Relaxed point defects in LiNb5O8 (P21/c)

Each is one defect in a periodic cell, named by the atoms that it adds and removes. Nearby atoms may have rearranged, and its site needn't be the most stable one. Unless it was free, the lattice is the bulk crystal's, which may come from another functional.

Nb in place of one Li atom (Li7Nb41O64, charge +2), loosely relaxed in r2SCAN:
112
Lattice="-4.7136 0 -9.5051 8.1329 -9.7237 0.0358 -8.1329 -9.7237 -0.0358" pbc="T T T"
O -5.689 -11.961 -9.368
Nb -5.74 -8.422 -9.372
Li -5.833 -13.873 -9.295
Nb 2.374 -8.439 -9.303
Li -5.761 -4.212 -9.287
O -5.582 -2.345 -9.349
O -9.168 -7.487 -8.69
O -0.992 -7.5 -8.722
Nb -9.078 -11.159 -8.569
Nb -0.986 -11.167 -8.561
Nb -10.825 -8.744 -8.466
Nb -2.677 -8.696 -8.526
O -2.728 -12.304 -8.422
O -2.68 -2.519 -8.332
O -4.449 -9.771 -8.162
O -4.439 -14.632 -8.136
O -4.371 -4.843 -8.12
O 3.64 -9.753 -7.982
O -6.165 -7.308 -7.755
Nb 1.892 -10.973 -7.732
O 1.934 -7.322 -7.67
Nb -6.17 -10.972 -7.625
Nb -7.769 -8.555 -7.574
Nb 0.321 -8.583 -7.555
O -7.772 -12.284 -7.353
O 0.348 -12.272 -7.34
O -9.487 -9.732 -7.205
O -1.391 -9.736 -7.213
O -1.558 -14.655 -6.987
O -1.563 -4.85 -7.014
O -3.351 -7.398 -6.913
Nb -3.331 -13.546 -6.784
Nb -3.336 -3.738 -6.745
O -4.903 -12.204 -6.585
Nb -4.911 -6.021 -6.555
Nb -4.989 -15.721 -6.548
O -4.87 -2.355 -6.486
O -3.55 -17.559 -6.403
O -6.745 -9.749 -6.223
O -6.658 -4.858 -6.16
O -6.662 -14.58 -6.146
O 1.462 -9.576 -6.077
O -8.387 -7.28 -5.997
O -0.265 -7.32 -5.947
Nb -0.309 -13.539 -5.794
Nb -0.334 -3.812 -5.76
Nb -2.098 -16.128 -5.718
Nb -2.076 -6.33 -5.733
O -1.996 -12.381 -5.598
O -1.981 -2.63 -5.513
Nb 3.139 -9.025 -5.326
Li -5.392 -9.013 -4.977
Nb -5.346 -13.28 -4.916
O -5.56 -7.162 -4.904
Nb -5.35 -3.567 -4.936
O 2.581 -7.27 -4.81
Nb 0.668 -15.879 -4.562
O -7.339 -12.32 -4.588
O 0.778 -12.28 -4.618
Nb 0.65 -6.171 -4.559
Li -7.466 -10.422 -4.531
Li 0.666 -10.409 -4.422
O -2.72 -7.089 -3.989
O -2.759 -16.834 -3.928
Nb -2.672 -13.103 -3.871
Nb -4.404 -5.898 -3.754
Nb -2.642 -3.416 -3.792
Nb -4.389 -15.576 -3.69
O 3.751 -12.069 -3.578
O -4.405 -12.032 -3.626
O 2.403 -9.635 -3.599
O -6.111 -9.707 -3.371
O 1.956 -14.54 -3.332
O 1.971 -4.818 -3.322
O 0.225 -17.023 -2.952
O 0.224 -7.312 -2.973
Nb 0.242 -13.336 -2.897
Nb -1.375 -15.799 -2.796
Nb -1.38 -6.056 -2.796
Nb 0.24 -3.61 -2.836
O -1.347 -11.974 -2.663
O -1.345 -2.316 -2.579
O -3.072 -14.562 -2.524
O -3.082 -4.879 -2.49
O -3.279 -9.682 -2.253
O 4.898 -9.707 -2.273
O -5.086 -7.152 -2.122
O 3.083 -7.149 -2.099
Nb -5.061 -10.783 -2.005
Nb 3.155 -10.834 -1.984
O 1.51 -12.034 -1.938
O -6.62 -12.113 -1.797
Nb -6.621 -8.549 -1.759
Nb 1.546 -8.528 -1.765
O -0.419 -14.522 -1.484
O -0.198 -9.708 -1.466
O -0.349 -4.871 -1.457
O -8.359 -9.726 -1.383
O -1.949 -16.959 -1.186
O -1.983 -7.277 -1.232
Nb -1.995 -10.748 -1.131
Nb 6.125 -10.77 -0.953
Nb 4.39 -8.283 -0.948
Nb -3.82 -8.227 -0.93
O -3.672 -11.885 -0.784
O 4.422 -11.949 -0.784
Li 0.97 -15.297 -0.28
Nb -7.061 -11.004 -0.15
Nb 1.078 -11.02 -0.191
O 0.905 -7.399 -0.173
Li 1.062 -5.542 -0.235
O 0.889 -17.134 -0.033

Nb in place of one Li atom (Li7Nb41O64, charge -2, atomic moments summing to 1.8 μB), loosely relaxed in r2SCAN:
112
Lattice="-4.7136 0 -9.5051 8.1329 -9.7237 0.0358 -8.1329 -9.7237 -0.0358" pbc="T T T"
O -5.594 -12.045 -9.409
Nb -5.762 -8.437 -9.36
O -5.573 -2.349 -9.384
Li -5.717 -13.897 -9.295
Nb 2.36 -8.427 -9.296
Li -5.713 -4.198 -9.273
O -9.15 -7.506 -8.688
O -0.997 -7.489 -8.707
Nb -9.065 -11.168 -8.584
Nb -0.998 -11.148 -8.589
Nb -10.814 -8.735 -8.488
Nb -2.678 -8.689 -8.537
O -2.724 -12.283 -8.42
O -2.687 -2.524 -8.349
O -4.453 -9.754 -8.169
O -4.396 -14.67 -8.12
O -4.357 -4.871 -8.128
O 3.645 -9.763 -8
Nb 1.858 -10.984 -7.758
Nb -6.2 -10.924 -7.74
O -6.196 -7.317 -7.739
O 1.939 -7.341 -7.637
Nb -7.767 -8.613 -7.528
Nb 0.321 -8.594 -7.531
O -7.777 -12.264 -7.381
O 0.324 -12.262 -7.371
O -9.518 -9.755 -7.213
O -1.397 -9.733 -7.206
O -1.619 -14.661 -7.002
O -1.568 -4.861 -7.01
O -3.337 -7.403 -6.903
Nb -3.354 -13.505 -6.779
Nb -3.338 -3.75 -6.759
O -4.917 -12.193 -6.59
Nb -4.901 -6.036 -6.552
Nb -4.975 -15.701 -6.51
O -4.892 -2.399 -6.534
O -3.542 -17.519 -6.45
O -6.722 -9.75 -6.186
O -6.667 -4.885 -6.173
O -6.664 -14.578 -6.14
O 1.512 -9.681 -6.096
O -8.413 -7.39 -5.916
O -0.273 -7.345 -5.914
Nb -0.306 -13.546 -5.747
Nb -2.064 -6.316 -5.706
Nb -0.321 -3.789 -5.733
Nb -2.022 -16.066 -5.636
O -1.987 -12.384 -5.59
O -2.001 -2.626 -5.538
Nb 3.19 -8.981 -5.35
Li -5.41 -9.028 -4.997
Nb -5.361 -3.578 -4.961
Nb -5.346 -13.255 -4.918
O -5.554 -7.184 -4.908
O 2.59 -7.209 -4.774
Nb 0.65 -15.889 -4.561
O -7.3 -12.252 -4.625
O 0.85 -12.229 -4.648
Li -7.42 -10.4 -4.546
Nb 0.633 -6.141 -4.543
Li 0.767 -10.4 -4.442
O -2.715 -7.093 -3.977
O -2.795 -16.823 -3.906
Nb -2.687 -13.125 -3.869
Nb -4.403 -5.917 -3.77
Nb -2.653 -3.426 -3.814
Nb -4.392 -15.551 -3.664
O 3.724 -12.079 -3.596
O -4.411 -12.006 -3.633
O 2.355 -9.572 -3.563
O 1.959 -14.564 -3.362
O -6.105 -9.681 -3.367
O 1.944 -4.82 -3.329
Nb 0.199 -13.4 -3.015
O 0.204 -7.292 -2.965
O 0.214 -17.001 -2.926
Nb 0.183 -3.664 -2.94
Nb -1.351 -15.704 -2.76
Nb -1.376 -5.994 -2.758
O -1.368 -12.03 -2.666
O -1.374 -2.32 -2.617
O -3.082 -14.534 -2.462
O -3.128 -4.865 -2.49
O -3.292 -9.695 -2.261
O 4.88 -9.695 -2.268
O -5.07 -7.165 -2.124
O 3.079 -7.125 -2.055
Nb -5.071 -10.797 -2.011
Nb 3.122 -10.832 -2.009
O 1.502 -12.062 -1.915
O -6.628 -12.123 -1.809
Nb -6.617 -8.537 -1.76
Nb 1.542 -8.519 -1.774
O -0.219 -9.702 -1.453
O -0.33 -14.545 -1.419
O -8.367 -9.71 -1.385
O -0.349 -4.861 -1.397
O -2.007 -7.231 -1.171
O -1.973 -16.914 -1.134
Nb -2.001 -10.784 -1.069
Nb 6.118 -10.774 -0.964
Nb -3.795 -8.266 -0.928
Nb 4.406 -8.279 -0.929
O -3.699 -11.923 -0.814
O 4.418 -11.944 -0.805
Li 0.994 -15.294 -0.273
Li 1.026 -5.549 -0.255
Nb -7.06 -11.02 -0.182
Nb 1.081 -11.022 -0.224
O 0.897 -7.399 -0.168
O 0.892 -17.132 -0.034

Nb in place of one Li atom (Li7Nb41O64, charge -4, atomic moments summing to 1.8 μB), loosely relaxed in r2SCAN:
112
Lattice="-4.7136 0 -9.5051 8.1329 -9.7237 0.0358 -8.1329 -9.7237 -0.0358" pbc="T T T"
O -5.556 -12.057 -9.415
Nb -5.755 -8.432 -9.363
O -5.594 -2.359 -9.383
Li -5.695 -13.885 -9.305
Nb 2.359 -8.434 -9.292
Li -5.706 -4.205 -9.278
O -9.174 -7.511 -8.689
O -0.996 -7.487 -8.704
Nb -9.111 -11.152 -8.612
Nb -1.027 -11.137 -8.612
Nb -10.812 -8.746 -8.487
Nb -2.675 -8.698 -8.53
O -2.728 -12.29 -8.425
O -2.701 -2.552 -8.362
O -4.448 -9.749 -8.166
O -4.401 -14.668 -8.121
O -4.371 -4.881 -8.128
O 3.634 -9.761 -7.982
Nb 1.84 -10.981 -7.767
Nb -6.226 -10.906 -7.783
O -6.193 -7.32 -7.727
O 1.946 -7.342 -7.629
Nb -7.744 -8.643 -7.532
Nb 0.324 -8.596 -7.535
O -7.786 -12.252 -7.403
O 0.309 -12.26 -7.376
O -9.508 -9.762 -7.195
O -1.385 -9.736 -7.191
O -1.626 -14.66 -7.01
O -1.568 -4.864 -7.018
O -3.333 -7.416 -6.889
Nb -3.367 -13.506 -6.768
Nb -3.352 -3.768 -6.758
O -4.918 -12.191 -6.592
O -3.541 -17.51 -6.458
Nb -4.958 -15.7 -6.498
Nb -4.898 -6.053 -6.537
O -4.908 -2.413 -6.543
O -6.666 -14.574 -6.16
O -6.702 -9.747 -6.168
O -6.667 -4.891 -6.173
O 1.508 -9.689 -6.092
O -8.425 -7.411 -5.896
O -0.273 -7.344 -5.915
Nb -0.317 -3.774 -5.751
Nb -0.31 -13.559 -5.742
Nb -2.065 -6.305 -5.696
Nb -2.007 -16.058 -5.628
O -1.985 -12.381 -5.586
O -2.008 -2.626 -5.552
Nb 3.184 -8.957 -5.374
Li -5.416 -9.035 -4.982
Nb -5.363 -3.592 -4.956
Nb -5.347 -13.25 -4.923
O -5.552 -7.197 -4.895
O 2.585 -7.2 -4.774
Nb 0.646 -15.897 -4.562
O -7.302 -12.238 -4.637
O 0.85 -12.228 -4.647
Li -7.406 -10.392 -4.553
Nb 0.63 -6.126 -4.552
Li 0.788 -10.406 -4.435
O -2.707 -7.093 -3.966
O -2.8 -16.836 -3.911
Nb -2.691 -13.127 -3.865
Nb -4.406 -5.927 -3.755
Nb -2.649 -3.435 -3.825
Nb -4.386 -15.549 -3.674
O 3.726 -12.082 -3.602
O -4.412 -12.008 -3.632
O 2.361 -9.562 -3.575
O -6.119 -9.678 -3.364
O 1.957 -14.57 -3.349
O 1.943 -4.82 -3.331
Nb 0.182 -13.399 -3.022
O 0.211 -7.283 -2.965
Nb 0.175 -3.655 -2.961
O 0.211 -17.001 -2.92
Nb -1.348 -15.697 -2.767
Nb -1.364 -5.969 -2.755
O -1.378 -12.035 -2.668
O -1.376 -2.312 -2.628
O -3.091 -14.54 -2.455
O -3.13 -4.861 -2.484
O -3.325 -9.691 -2.286
O 4.877 -9.697 -2.283
O -5.054 -7.179 -2.108
O 3.096 -7.126 -2.052
Nb -5.083 -10.793 -2.004
Nb 3.121 -10.829 -2.016
O 1.498 -12.06 -1.918
O -6.641 -12.118 -1.818
Nb 1.553 -8.521 -1.771
Nb -6.601 -8.535 -1.741
O -0.217 -9.696 -1.465
O -0.321 -14.555 -1.415
O -8.371 -9.706 -1.389
O -0.33 -4.854 -1.393
O -1.973 -16.902 -1.121
O -1.999 -7.18 -1.147
Nb -2.005 -10.762 -1.027
Nb 6.118 -10.766 -0.965
Nb -3.726 -8.288 -0.901
Nb 4.428 -8.289 -0.919
O -3.684 -11.931 -0.813
O 4.421 -11.945 -0.813
Li 0.983 -15.307 -0.265
Nb -7.068 -11.017 -0.176
Nb 1.078 -11.013 -0.23
O 0.927 -7.391 -0.171
Li 1.023 -5.545 -0.249
O 0.881 -17.13 -0.035

Nb in place of one Li atom (Li7Nb41O64, charge -3, atomic moments summing to 0.9 μB), loosely relaxed in r2SCAN:
112
Lattice="-4.7136 0 -9.5051 8.1329 -9.7237 0.0358 -8.1329 -9.7237 -0.0358" pbc="T T T"
O -5.585 -12.05 -9.411
Nb -5.759 -8.439 -9.359
O -5.579 -2.35 -9.384
Li -5.708 -13.894 -9.302
Nb 2.36 -8.427 -9.295
Li -5.709 -4.198 -9.274
O -9.152 -7.511 -8.686
O -0.996 -7.49 -8.703
Nb -9.066 -11.164 -8.59
Nb -1.013 -11.143 -8.601
Nb -10.818 -8.739 -8.485
Nb -2.674 -8.698 -8.535
O -2.728 -12.288 -8.42
O -2.687 -2.529 -8.355
O -4.452 -9.756 -8.166
O -4.405 -14.667 -8.119
O -4.362 -4.871 -8.131
O 3.641 -9.764 -7.997
Nb 1.846 -10.979 -7.764
Nb -6.209 -10.923 -7.753
O -6.197 -7.321 -7.737
O 1.946 -7.34 -7.631
Nb -7.762 -8.623 -7.527
Nb 0.327 -8.595 -7.533
O -7.778 -12.263 -7.386
O 0.318 -12.266 -7.379
O -9.521 -9.757 -7.209
O -1.388 -9.737 -7.198
O -1.63 -14.662 -7.012
O -1.567 -4.864 -7.015
O -3.335 -7.411 -6.899
Nb -3.364 -13.51 -6.768
Nb -3.345 -3.758 -6.761
O -4.921 -12.194 -6.591
O -3.539 -17.511 -6.459
Nb -4.958 -15.702 -6.498
Nb -4.898 -6.044 -6.549
O -4.899 -2.403 -6.544
O -6.717 -9.75 -6.18
O -6.666 -4.886 -6.178
O -6.666 -14.583 -6.148
O 1.518 -9.685 -6.095
O -8.419 -7.409 -5.9
O -0.272 -7.348 -5.91
Nb -0.309 -13.558 -5.746
Nb -2.065 -6.312 -5.701
Nb -0.32 -3.789 -5.734
Nb -2.006 -16.055 -5.624
O -1.983 -12.382 -5.589
O -2.005 -2.628 -5.545
Nb 3.188 -8.961 -5.358
Li -5.414 -9.028 -4.993
Nb -5.363 -3.582 -4.963
Nb -5.351 -13.256 -4.917
O -5.551 -7.188 -4.907
O 2.588 -7.2 -4.771
O 0.849 -12.226 -4.65
Nb 0.65 -15.889 -4.564
O -7.303 -12.246 -4.625
Li -7.414 -10.398 -4.547
Nb 0.63 -6.135 -4.544
Li 0.777 -10.401 -4.443
O -2.712 -7.094 -3.972
O -2.801 -16.832 -3.908
Nb -2.698 -13.129 -3.873
Nb -4.403 -5.913 -3.771
Nb -2.649 -3.429 -3.817
Nb -4.386 -15.548 -3.666
O 3.726 -12.079 -3.601
O -4.411 -11.998 -3.641
O 2.357 -9.564 -3.57
O 1.959 -14.563 -3.358
O -6.108 -9.679 -3.366
O 1.943 -4.824 -3.324
Nb 0.191 -13.399 -3.025
O 0.208 -7.292 -2.961
O 0.214 -16.998 -2.922
Nb 0.177 -3.662 -2.948
Nb -1.348 -15.697 -2.765
Nb -1.369 -5.984 -2.754
O -1.374 -12.031 -2.669
O -1.375 -2.315 -2.618
O -3.084 -14.536 -2.455
O -3.13 -4.863 -2.487
O -3.292 -9.693 -2.266
O 4.877 -9.696 -2.277
O -5.067 -7.163 -2.12
Nb -5.072 -10.793 -2.012
Nb 3.118 -10.83 -2.012
O 3.087 -7.124 -2.048
O 1.497 -12.061 -1.916
O -6.63 -12.117 -1.811
Nb -6.614 -8.533 -1.752
Nb 1.551 -8.523 -1.769
O -0.219 -9.701 -1.459
O -0.322 -14.545 -1.418
O -8.37 -9.708 -1.389
O -0.341 -4.863 -1.39
O -2.007 -7.223 -1.164
O -1.974 -16.906 -1.125
Nb -2.001 -10.781 -1.06
Nb 6.116 -10.767 -0.962
Nb -3.787 -8.269 -0.925
Nb 4.418 -8.285 -0.923
O -3.699 -11.926 -0.819
O 4.419 -11.944 -0.811
Li 0.987 -15.295 -0.266
Li 1.022 -5.551 -0.252
Nb -7.063 -11.015 -0.181
Nb 1.081 -11.02 -0.225
O 0.907 -7.4 -0.167
O 0.891 -17.128 -0.032

Nb in place of one Li atom (Li7Nb41O64, charge -5, atomic moments summing to 0.9 μB), loosely relaxed in r2SCAN:
112
Lattice="-4.7136 0 -9.5051 8.1329 -9.7237 0.0358 -8.1329 -9.7237 -0.0358" pbc="T T T"
O -5.55 -12.053 -9.413
Nb -5.757 -8.422 -9.364
O -5.595 -2.37 -9.393
Li -5.69 -13.877 -9.3
Nb 2.36 -8.448 -9.297
Li -5.701 -4.214 -9.287
O -9.176 -7.509 -8.688
O -0.989 -7.49 -8.699
Nb -9.114 -11.151 -8.609
Nb -1.036 -11.13 -8.622
Nb -10.811 -8.749 -8.49
Nb -2.677 -8.685 -8.513
O -2.733 -12.284 -8.424
O -2.699 -2.548 -8.355
O -4.448 -9.741 -8.16
O -4.398 -14.67 -8.123
O -4.384 -4.886 -8.128
O 3.632 -9.767 -7.986
Nb 1.839 -10.996 -7.775
Nb -6.234 -10.905 -7.782
O -6.193 -7.315 -7.728
O 1.947 -7.353 -7.632
Nb -7.741 -8.642 -7.533
Nb 0.326 -8.61 -7.534
O -7.784 -12.25 -7.41
O 0.303 -12.266 -7.386
O -9.508 -9.76 -7.193
O -1.385 -9.739 -7.185
O -1.629 -14.658 -7.019
O -1.595 -4.867 -7.04
O -3.319 -7.399 -6.876
Nb -3.368 -13.505 -6.768
Nb -3.364 -3.777 -6.748
O -4.917 -12.189 -6.592
O -4.917 -2.419 -6.556
O -3.537 -17.516 -6.465
Nb -4.959 -15.704 -6.498
Nb -4.884 -6.048 -6.52
O -6.662 -14.573 -6.172
O -6.694 -9.739 -6.167
O -6.672 -4.892 -6.174
O 1.519 -9.704 -6.096
O -8.426 -7.418 -5.888
O -0.262 -7.385 -5.896
Nb -0.311 -13.563 -5.745
Nb -2.005 -6.286 -5.67
Nb -0.316 -3.787 -5.734
Nb -1.995 -16.052 -5.621
O -1.987 -12.382 -5.586
O -1.985 -2.625 -5.546
Nb 3.19 -8.96 -5.379
Li -5.416 -9.027 -4.977
Nb -5.37 -3.591 -4.951
Nb -5.35 -13.251 -4.924
O -5.561 -7.197 -4.894
O 2.595 -7.206 -4.776
Nb 0.648 -15.893 -4.558
O -7.285 -12.229 -4.639
O 0.829 -12.219 -4.644
Li -7.396 -10.394 -4.556
Nb 0.637 -6.129 -4.559
Li 0.792 -10.399 -4.437
O -2.731 -7.091 -3.974
O -2.8 -16.841 -3.911
Nb -2.697 -13.131 -3.866
Nb -2.719 -3.456 -3.857
Nb -4.402 -5.909 -3.761
Nb -4.388 -15.549 -3.673
O -4.41 -12.005 -3.634
O 3.714 -12.038 -3.628
O 2.355 -9.55 -3.573
O -6.119 -9.678 -3.364
O 1.951 -14.572 -3.337
O 1.947 -4.82 -3.331
Nb 0.184 -13.398 -3.021
O 0.214 -7.283 -2.959
Nb 0.158 -3.663 -2.988
O 0.21 -17.001 -2.916
Nb -1.351 -15.698 -2.766
Nb -1.348 -5.953 -2.761
O -1.385 -12.037 -2.663
O -1.394 -2.334 -2.642
O -3.092 -14.543 -2.451
O -3.103 -4.858 -2.459
O -3.323 -9.69 -2.285
O 4.877 -9.699 -2.29
O -5.055 -7.173 -2.095
Nb -5.085 -10.794 -1.999
Nb 3.116 -10.816 -2.018
O 3.1 -7.122 -2.044
O 1.495 -12.052 -1.916
O -6.639 -12.121 -1.817
Nb 1.552 -8.509 -1.764
Nb -6.595 -8.537 -1.74
O -0.218 -9.691 -1.463
O -0.328 -14.551 -1.412
O -8.371 -9.715 -1.397
O -0.314 -4.856 -1.389
O -1.968 -16.908 -1.122
O -2.003 -7.181 -1.149
Nb -2.006 -10.758 -1.02
Nb 6.12 -10.783 -0.983
Nb -3.726 -8.286 -0.901
Nb 4.434 -8.297 -0.914
O -3.681 -11.933 -0.811
O 4.415 -11.945 -0.821
Li 0.974 -15.314 -0.267
Nb -7.064 -11.026 -0.177
Nb 1.077 -10.999 -0.227
O 0.932 -7.38 -0.162
Li 1.023 -5.534 -0.24
O 0.876 -17.134 -0.035

Nb in place of one O atom (Li8Nb41O63, charge +1), loosely relaxed in r2SCAN:
112
Lattice="-4.7136 0 -9.5051 8.1329 -9.7237 0.0358 -8.1329 -9.7237 -0.0358" pbc="T T T"
O -5.724 -12.033 -9.356
O -5.528 -2.402 -9.416
Li -5.818 -13.949 -9.287
Nb -5.714 -8.43 -9.331
Nb 2.347 -8.444 -9.314
Li -6.028 -4.281 -9.305
Nb -2.636 -6.384 -9.017
O -9.111 -7.501 -8.779
Nb -0.938 -11.308 -8.59
Nb -9.127 -11.187 -8.615
Nb -10.819 -8.677 -8.553
O -0.985 -7.416 -8.556
Nb -2.681 -8.913 -8.47
O -2.732 -2.596 -8.472
O -2.714 -12.332 -8.361
O -4.088 -5.032 -8.32
O -4.482 -9.852 -8.099
O 3.676 -9.737 -8.084
O -4.452 -14.677 -8.049
Nb 1.945 -10.938 -7.744
O -6.185 -7.355 -7.709
O 1.917 -7.318 -7.676
Nb -6.225 -11.083 -7.611
Nb -7.8 -8.576 -7.581
O -7.805 -12.36 -7.431
O 0.401 -12.338 -7.419
Nb 0.34 -8.67 -7.445
O -9.508 -9.733 -7.289
O -1.317 -9.884 -7.207
O -1.613 -4.991 -7.17
O -1.582 -14.641 -7.063
O -3.226 -7.278 -7.101
O -3.371 -17.192 -6.833
Nb -3.32 -3.762 -6.786
Nb -3.322 -13.567 -6.734
O -4.898 -2.516 -6.675
Nb -4.94 -15.896 -6.578
O -4.965 -12.29 -6.547
Nb -4.922 -6.043 -6.548
O -6.806 -9.8 -6.258
O -6.655 -4.907 -6.25
O -6.661 -14.695 -6.107
O 1.442 -9.774 -6.148
O -8.445 -7.361 -6.035
Nb -0.294 -13.561 -5.801
O -0.26 -7.469 -5.808
Nb -0.333 -3.91 -5.78
Nb -2.075 -16.028 -5.663
O -1.999 -12.4 -5.584
Nb -1.959 -6.328 -5.607
O -1.981 -2.695 -5.622
Li -5.444 -9.075 -5.025
O -5.505 -7.224 -4.98
Nb -5.368 -3.572 -5
Nb -5.355 -13.372 -4.875
Li 2.803 -9.043 -4.948
O -7.282 -12.324 -4.696
O 0.835 -12.273 -4.655
O 2.733 -7.102 -4.73
Nb 0.649 -15.907 -4.612
Li -7.516 -10.468 -4.544
Li 0.73 -10.416 -4.496
Nb 0.639 -6.191 -4.524
O -2.731 -7.112 -3.958
O -2.85 -16.705 -3.945
Nb -2.647 -13.177 -3.867
Nb -2.728 -3.441 -3.88
Nb -4.407 -5.909 -3.817
O -4.434 -12.126 -3.613
O 3.672 -12.056 -3.629
O 1.942 -14.591 -3.424
O -6.133 -9.749 -3.427
Nb -4.533 -15.679 -3.345
O 2.063 -9.625 -3.282
O 1.887 -4.826 -3.291
O 0.187 -17.032 -3.004
Nb 0.186 -13.44 -3.03
Nb 0.123 -3.665 -3.025
O 0.217 -7.289 -2.866
Nb -1.343 -15.709 -2.772
O -1.389 -12.044 -2.651
Nb -1.363 -5.972 -2.709
O -1.406 -2.306 -2.708
O -3.147 -14.595 -2.453
O -3.114 -4.865 -2.513
O -3.287 -9.738 -2.3
O 4.788 -9.703 -2.249
O -5.075 -7.189 -2.18
Nb 3.034 -10.864 -1.989
Nb -5.097 -10.839 -2.046
O -6.655 -12.193 -1.783
O 1.47 -12.175 -1.849
Nb -6.626 -8.55 -1.841
Nb 1.392 -8.58 -1.677
O 2.674 -6.703 -1.493
O -0.348 -14.561 -1.405
O -0.259 -9.768 -1.404
O -8.396 -9.7 -1.449
O -0.357 -4.797 -1.378
O -2.04 -16.93 -1.11
Nb -2.044 -10.796 -1.09
O -1.966 -7.222 -1.11
Nb 6.116 -10.811 -1.006
Nb -3.787 -8.259 -1.028
O 4.452 -11.987 -0.828
O -3.721 -11.948 -0.823
Nb 4.443 -8.362 -0.836
Li 0.929 -3.797 -0.312
Li 0.987 -15.283 -0.242
Nb 1.038 -11.139 -0.191
Nb -7.095 -10.935 -0.234
O 0.858 -17.136 -0.143

Nb in place of one O atom (Li8Nb41O63, charge +3), loosely relaxed in r2SCAN:
112
Lattice="-4.7136 0 -9.5051 8.1329 -9.7237 0.0358 -8.1329 -9.7237 -0.0358" pbc="T T T"
Nb -5.689 -8.755 -9.427
Li -5.874 -3.983 -9.356
O -5.789 -12.089 -9.319
Nb 2.354 -8.424 -9.283
Li -5.824 -14.007 -9.244
Nb -4.545 -6.355 -9.195
O -5.625 -2.195 -9.209
O -9.1 -7.405 -8.879
O -1.005 -7.519 -8.77
Nb -2.777 -8.656 -8.644
Nb -0.997 -11.183 -8.492
Nb -9.117 -11.007 -8.52
Nb -10.859 -8.592 -8.511
O -2.73 -12.247 -8.288
O -2.598 -2.542 -8.311
O -4.393 -14.551 -8.108
O -4.484 -9.856 -8.091
O -4.364 -4.661 -8.111
O 3.672 -9.706 -7.997
O -6.078 -7.216 -8.02
O 1.882 -7.253 -7.72
Nb -6.253 -11.002 -7.612
Nb -7.736 -8.491 -7.581
Nb 1.951 -10.941 -7.482
Nb 0.296 -8.527 -7.545
O 0.375 -12.283 -7.3
O -1.436 -9.691 -7.292
O -9.462 -9.485 -7.255
O -3.429 -7.099 -7.316
O -7.885 -12.167 -7.244
O -1.588 -14.563 -7.003
O -1.619 -4.801 -6.989
O -3.396 -17.082 -6.917
Nb -3.364 -13.478 -6.701
Nb -4.977 -15.721 -6.56
Nb -3.353 -3.691 -6.643
O -4.968 -12.141 -6.47
Nb -4.999 -5.95 -6.469
O -4.892 -2.35 -6.408
O 1.255 -9.715 -6.151
O -6.751 -9.644 -6.234
O -6.715 -14.568 -6.142
O -8.351 -7.208 -6.089
O -6.677 -4.82 -6.12
O -0.323 -7.301 -5.991
Nb -0.328 -13.505 -5.777
Nb -2.094 -6.306 -5.76
Nb -2.078 -16.054 -5.73
Nb -0.348 -3.81 -5.628
O -1.984 -12.367 -5.489
O -2.05 -2.664 -5.377
Li -5.379 -9.09 -4.977
O -5.536 -7.231 -4.956
Nb -5.401 -13.315 -4.882
Li 2.734 -9.068 -4.915
O 2.559 -7.216 -4.924
Nb 2.784 -13.257 -4.758
Li -7.495 -10.421 -4.579
Nb 0.653 -6.189 -4.593
Nb 0.664 -15.911 -4.543
O -7.331 -12.292 -4.483
O 0.769 -12.322 -4.533
Li 0.578 -10.441 -4.436
O -2.692 -7.18 -4.051
O -2.734 -16.858 -4.029
Nb -4.419 -15.688 -3.794
Nb -2.749 -13.248 -3.844
Nb -4.374 -5.944 -3.822
Nb -2.603 -3.515 -3.647
O -4.432 -12.133 -3.532
O 3.77 -12.157 -3.431
O -6.135 -9.783 -3.395
O 1.98 -14.651 -3.321
O 2.05 -9.876 -3.323
O 1.952 -4.917 -3.311
O 0.141 -17.154 -3.051
O 0.221 -7.392 -3.02
Nb 0.274 -13.513 -2.899
Nb 0.224 -3.785 -2.872
Nb -1.417 -15.833 -2.766
Nb -1.351 -6.103 -2.826
O -1.313 -12.159 -2.641
O -3.122 -14.677 -2.452
O -3.122 -5.028 -2.417
O -1.357 -2.482 -2.381
O -3.271 -9.765 -2.209
O 4.866 -9.809 -2.228
O -5.164 -7.299 -2.188
O 3.034 -7.276 -2.208
Nb -5.111 -10.808 -1.994
Nb 3.068 -10.903 -1.884
Nb 1.469 -8.618 -1.853
Nb -6.762 -8.637 -1.817
O 1.515 -12.286 -1.722
O -6.52 -12.279 -1.608
O -0.304 -9.914 -1.522
O -0.423 -14.632 -1.424
O -8.413 -9.8 -1.376
O -1.99 -17.072 -1.225
Nb -2.022 -11.041 -1.25
O -1.908 -7.468 -1.205
O -0.268 -5.14 -1.221
Nb -3.777 -8.096 -1.115
Nb 4.285 -8.316 -0.989
Nb 6.054 -10.79 -0.919
O -3.755 -11.956 -0.713
O 4.442 -12.025 -0.668
Li 2.819 -3.642 -0.421
O 0.892 -17.086 -0.18
Li 1.044 -15.227 -0.214
Nb 1.03 -11.127 -0.144
Nb -7.059 -10.971 -0.097
